Relaxed structures from a DFT study of cleavage through a sheet of Te on Cu sites in the (111) plane of Cu (Fm-3m); 4.52 Te per nm² or 1 per 4 primitive cells of the plane, neutral cell, cut between atomic planes 2.06 Å apart

They can include metastable forms, forms that only their symmetry keeps from distorting, and reference structures, such as a clean host or a free molecule. Many lattices were held, and may come from another functional. Learned potentials proposed many of the starting structures, and made any amorphous part.

A slab (27 Cu and 1 Te atoms), relaxed in r2SCAN with the first 4 atoms held:
28
Lattice="5.0534 0 0 2.5267 4.3764 0 0 0 24.9" pbc="T T F"
Cu 1.264 0.729 12.439
Cu 3.791 0.729 12.439
Cu 2.527 2.917 12.439
Cu 5.054 2.917 12.439
Cu 1.264 0.729 6.282
Cu 3.791 0.727 6.29
Cu 2.526 2.918 6.29
Cu 5.056 2.918 6.29
Cu 2.526 1.457 8.331
Cu 5.055 1.457 8.331
Cu 3.791 3.648 8.331
Cu 6.317 3.646 8.33
Cu 1.264 2.19 10.384
Cu 3.791 2.187 10.379
Cu 2.525 4.375 10.384
Cu 5.056 4.375 10.384
Cu 2.521 1.454 14.494
Cu 5.06 1.454 14.494
Cu 6.317 3.646 14.493
Cu 3.791 3.653 14.494
Cu 3.791 2.187 16.525
Cu 0.003 0.001 16.557
Cu 2.525 0.001 16.557
Cu 1.264 2.184 16.557
Cu 3.791 0.725 18.581
Cu 2.524 2.919 18.581
Cu 5.057 2.919 18.581
Te 1.264 0.729 19.648

A periodic cell of the crystal with a sheet of the guest (Cu27Te), relaxed in r2SCAN with its height free:
{"group": "R-3m", "cell": {"a": 5.053, "c": 44.366}, "sites": [["Cu", "6c", 0, 0, 0.1434], ["Cu", "6c", 0, 0, 0.2835], ["Cu", "6c", 0, 0, 0.4308], ["Cu", "9e", 0, 0.5, 0], ["Cu", "18h", 0.0002, 0.5001, 0.8565], ["Cu", "18h", 0.0005, 0.5003, 0.4303], ["Cu", "18h", 0.0069, 0.5035, 0.2824], ["Te", "3a", 0, 0, 0]]}
